Relaxed surfaces of FeSiRu2 (Fm-3m)

Miller indices refer to the conventional cell with roughly a = 5.9 Å. A slab's termination, or an adsorbate's site, needn't be the most stable one. Unless it was free, the lattice is the bulk crystal's, which may come from another functional.

A (110) slab (5 Fe, 10 Ru and 5 Si atoms, net moment 20.6 μB), relaxed in r2SCAN:
20
Lattice="4.1523 0 0 0 5.8722 0 0 0 22.7246" pbc="T T F"
Fe 0 0 7.141
Ru 2.076 1.486 7.293
Si 0 2.936 7.26
Ru 2.076 4.386 7.293
Si 2.076 0 9.268
Ru 0 1.452 9.295
Fe 2.076 2.936 9.289
Ru 0 4.42 9.295
Fe 0 0 11.362
Ru 2.076 1.466 11.362
Si 0 2.936 11.362
Ru 2.076 4.406 11.362
Ru 0 1.452 13.429
Fe 2.076 2.936 13.436
Ru 0 4.42 13.429
Si 2.076 0 13.457
Ru 2.076 1.486 15.432
Ru 2.076 4.386 15.432
Si 0 2.936 15.465
Fe 0 0 15.584

A (331) slab (16 Fe, 32 Ru and 16 Si atoms, net moment 66.4 μB), relaxed in r2SCAN:
64
Lattice="4.1523 0 0 0 18.0994 0 0 0 25.1974" pbc="T T F"
Si 0 2.737 7.444
Ru 2.076 1.402 7.672
Ru 0 10.369 7.671
Fe 2.076 8.964 7.908
Fe 0 18.033 7.855
Ru 0 7.572 8.334
Ru 2.076 16.643 8.32
Si 2.076 6.165 8.594
Si 0 15.235 8.633
Ru 0 4.742 8.907
Ru 2.076 13.838 8.962
Fe 2.076 3.406 9.061
Fe 0 12.404 9.144
Ru 2.076 10.937 9.54
Ru 0 1.871 9.64
Si 2.076 0.466 9.908
Si 0 9.523 9.912
Ru 2.076 8.098 10.269
Ru 0 17.158 10.271
Fe 0 6.657 10.592
Fe 2.076 15.709 10.596
Ru 2.076 5.239 10.918
Ru 0 14.286 10.961
Si 0 3.807 11.236
Si 2.076 12.857 11.236
Ru 2.076 2.393 11.554
Ru 0 11.451 11.567
Fe 2.076 10.03 11.891
Fe 0 0.962 11.966
Ru 0 8.589 12.249
Ru 2.076 17.634 12.264
Si 2.076 7.147 12.603
Si 0 16.192 12.595
Ru 0 5.704 12.934
Ru 2.076 14.75 12.948
Fe 2.076 4.277 13.231
Fe 0 13.309 13.306
Ru 0 2.846 13.643
Ru 2.076 11.888 13.631
Si 2.076 1.433 13.962
Si 0 10.482 13.962
Ru 2.076 9.053 14.237
Ru 0 0 14.28
Fe 0 7.63 14.602
Fe 2.076 16.682 14.605
Ru 2.076 6.18 14.927
Ru 0 15.241 14.928
Si 0 4.773 15.289
Si 2.076 13.815 15.285
Ru 2.076 3.369 15.557
Ru 0 12.402 15.658
Fe 0 1.833 16.137
Fe 2.076 10.934 16.053
Ru 0 9.5 16.235
Ru 2.076 0.498 16.29
Si 2.076 8.104 16.564
Si 0 17.174 16.603
Ru 0 6.696 16.877
Ru 2.076 15.767 16.864
Fe 2.076 5.306 17.343
Fe 0 14.375 17.29
Ru 0 3.838 17.526
Ru 2.076 12.969 17.526
Si 2.076 2.502 17.753

A (111) slab (4 Fe, 8 Ru and 4 Si atoms, net moment 16.3 μB), relaxed in r2SCAN with the first 6 atoms held:
16
Lattice="4.1523 0 0 -2.0761 3.596 0 0 0 27.1337" pbc="T T F"
Ru 0 0 11.448
Fe 0 2.397 12.295
Ru 2.076 1.199 13.143
Si 0 0 13.991
Ru 0 2.397 14.838
Fe 2.076 1.199 15.686
Si 0 2.397 7.452
Ru 2.076 1.199 8.173
Fe 0 0 8.735
Ru 0 2.397 9.821
Si 2.076 1.199 10.607
Ru 0 0 16.525
Si 0 2.397 17.375
Ru 2.076 1.199 18.194
Fe 0 0 19.065
Ru 0 2.397 19.791

A (211) slab (9 Fe, 18 Ru and 9 Si atoms, net moment 38.3 μB), relaxed in r2SCAN:
36
Lattice="4.1523 0 0 0 10.171 0 0 0 24.0093" pbc="T T F"
Fe 0 6.843 7.213
Ru 0 9.407 7.342
Si 0 1.732 7.389
Ru 0 4.21 7.355
Fe 2.076 3.334 8.331
Si 2.076 8.462 8.342
Ru 2.076 0.84 8.435
Ru 2.076 5.936 8.39
Si 0 5.075 9.598
Ru 0 7.615 9.596
Fe 0 10.169 9.639
Ru 0 2.54 9.677
Si 2.076 1.683 10.816
Ru 2.076 4.232 10.79
Fe 2.076 6.779 10.774
Ru 2.076 9.31 10.821
Ru 0 0.844 12.03
Fe 0 3.39 12.005
Ru 0 5.937 11.979
Si 0 8.476 12.005
Fe 2.076 0.001 13.235
Ru 2.076 2.549 13.22
Si 2.076 5.097 13.194
Ru 2.076 7.642 13.189
Ru 0 4.24 14.333
Si 0 1.705 14.411
Fe 0 6.782 14.37
Ru 0 9.336 14.413
Ru 2.076 0.844 15.619
Ru 2.076 5.941 15.575
Fe 2.076 3.447 15.678
Si 2.076 8.489 15.667
Si 0 5.049 16.62
Ru 0 2.571 16.655
Ru 0 7.544 16.668
Fe 0 10.109 16.796
